Relaxed point defects in Y2CuSi (Amm2)

Each is one defect in a periodic cell, named by the atoms that it adds and removes. Nearby atoms may have rearranged, and its site needn't be the most stable one. Unless it was free, the lattice is the bulk crystal's, which may come from another functional.

One Y vacancy (Cu12Si12Y23, net moment 1.1 μB), relaxed in r2SCAN+rVV10:
47
Lattice="0 0 10.6614 -8.1285 -6.0923 5.3307 16.2571 0 -21.3228" pbc="T T T"
Y 14.141 0 -18.327
Y 12.218 -2.017 -15.96
Si 10.161 -3.987 -15.193
Si 14.263 0 -15.21
Cu 8.111 -3.978 -13.797
Cu 12.212 0 -13.803
Cu 16.247 0 -13.721
Y 10.161 -1.972 -13.013
Y 8.178 -4.112 -10.685
Y 8.143 0 -10.676
Y 12.178 0 -10.676
Si 10.161 -2.054 -9.908
Cu 8.147 -2.047 -8.481
Cu 12.175 -2.047 -8.481
Y 6.18 0 -7.665
Y 10.161 0 -7.677
Y 10.161 -4.058 -7.606
Y 6.13 -4.041 -7.641
Y 4.015 -1.98 -5.354
Y 8.103 -2.017 -5.299
Si 6.056 -4.059 -4.592
Si 2.032 -4.038 -4.578
Si 10.161 0 -4.639
Si 6.059 0 -4.548
Cu 0.018 -4.045 -3.15
Cu 4.046 -4.045 -3.15
Cu 4.074 0 -3.06
Cu 8.109 0 -3.142
Y 6.063 -2.051 -2.31
Y 2.032 -2.034 -2.275
Y -0.025 -4.075 0.032
Y 4.089 -4.075 0.032
Y 0.046 0 0.184
Y 4.018 0 0.184
Si 6.137 -2.033 0.739
Si 2.032 -2.105 0.799
Cu -0.018 -2.114 2.195
Cu 4.082 -2.114 2.195
Y 2.032 -4.121 2.979
Y -2.066 -4.041 3.021
Y 0.05 -1.98 5.307
Si -1.991 -4.059 6.07
Si 2.032 0 6.255
Cu -4.047 -3.978 7.526
Y -1.999 -2.051 8.352
Y -4.114 -4.112 10.638
Si -2.073 -2.033 11.4

One Cu vacancy (Cu11Si12Y24, net moment 4.5 μB), relaxed in r2SCAN+rVV10:
47
Lattice="0 0 10.6614 -8.1285 -6.0923 5.3307 16.2571 0 -21.3228" pbc="T T T"
Y 14.23 0 -18.327
Y 12.163 -2.037 -16.016
Si 10.157 -4.067 -15.251
Si 14.146 0 -15.296
Cu 8.129 -4.068 -13.797
Cu 12.167 0 -13.81
Y 10.136 -2.041 -13.011
Y 12.208 0 -10.686
Y 8.129 -4.137 -10.59
Y 8.129 0 -10.644
Si 10.159 -2.039 -9.938
Cu 8.129 -2.067 -8.499
Cu 12.198 -2.031 -8.492
Y 6.046 -4.054 -7.689
Y 10.211 -4.054 -7.689
Y 6.091 0 -7.682
Y 10.166 0 -7.682
Y 4.094 -2.037 -5.354
Y 8.129 -2.05 -5.377
Si 2.03 -4.053 -4.607
Si 6.1 -4.067 -4.589
Si 6.116 0 -4.593
Si 10.141 0 -4.593
Cu 4.069 -4.062 -3.161
Cu 0 -4.025 -3.168
Cu 8.129 0 -3.153
Cu 4.09 0 -3.148
Y 2.082 -2.038 -2.358
Y 6.121 -2.041 -2.35
Y 4.035 -4.055 -0.023
Y 0 -4.042 -0.046
Y 0 0 0.038
Y 4.049 0 -0.025
Si 2.028 -2.025 0.741
Si 6.098 -2.039 0.724
Cu 0 -2.025 2.195
Cu 4.059 -2.031 2.17
Y -2.007 -4.051 2.981
Y 2.007 -4.051 2.981
Y 2.027 0 2.995
Y 0 -1.955 5.402
Si 2.111 0 6.027
Si -2.03 -4.053 6.055
Cu -4.069 -4.062 7.501
Y -2.082 -2.038 8.303
Y -4.035 -4.055 10.638
Si -2.028 -2.025 11.403

One Si vacancy (Cu12Si11Y24, net moment 5.8 μB), relaxed in r2SCAN+rVV10:
47
Lattice="0 0 10.6614 -8.1285 -6.0923 5.3307 16.2571 0 -21.3228" pbc="T T T"
Y 14.224 0 -18.336
Y 12.187 -2.042 -16.013
Si 10.161 -4.073 -15.284
Si 14.214 0 -15.262
Cu 8.136 -4.078 -13.825
Cu 12.188 0 -13.819
Cu 16.198 0 -13.786
Y 10.161 -2.058 -12.998
Y 8.08 -4.065 -10.669
Y 12.195 0 -10.683
Y 16.239 0 -10.709
Si 10.161 -2.081 -9.931
Cu 8.139 -2.046 -8.491
Cu 12.182 -2.046 -8.491
Y 10.161 -4.083 -7.678
Y 6.075 -4.035 -7.675
Y 6.097 0 -7.675
Y 10.161 0 -7.681
Y 8.135 -2.042 -5.351
Y 4.113 -2.027 -5.338
Si 6.094 -4.067 -4.594
Si 2.032 -4.011 -4.6
Si 6.108 0 -4.6
Si 10.161 0 -4.587
Cu 0.01 -4.046 -3.16
Cu 4.054 -4.046 -3.16
Cu 8.133 0 -3.157
Cu 4.124 0 -3.124
Y 6.118 -2.057 -2.345
Y 2.032 -2.009 -2.348
Y 0.006 -4.05 -0.021
Y 4.058 -4.05 -0.021
Y 4.082 0 -0.047
Y 8.126 0 -0.021
Si 2.032 -2.019 0.708
Si 6.099 -2.025 0.737
Cu 0.007 -2.014 2.167
Cu 4.057 -2.014 2.167
Y 2.032 0 2.911
Y -2.01 -4.035 2.986
Y 2.032 -4.034 2.994
Y -0.049 -2.027 5.323
Si -2.03 -4.067 6.067
Cu -4.071 -4.078 7.498
Y -2.054 -2.057 8.317
Y -4.016 -4.065 10.654
Si -2.034 -2.025 11.398
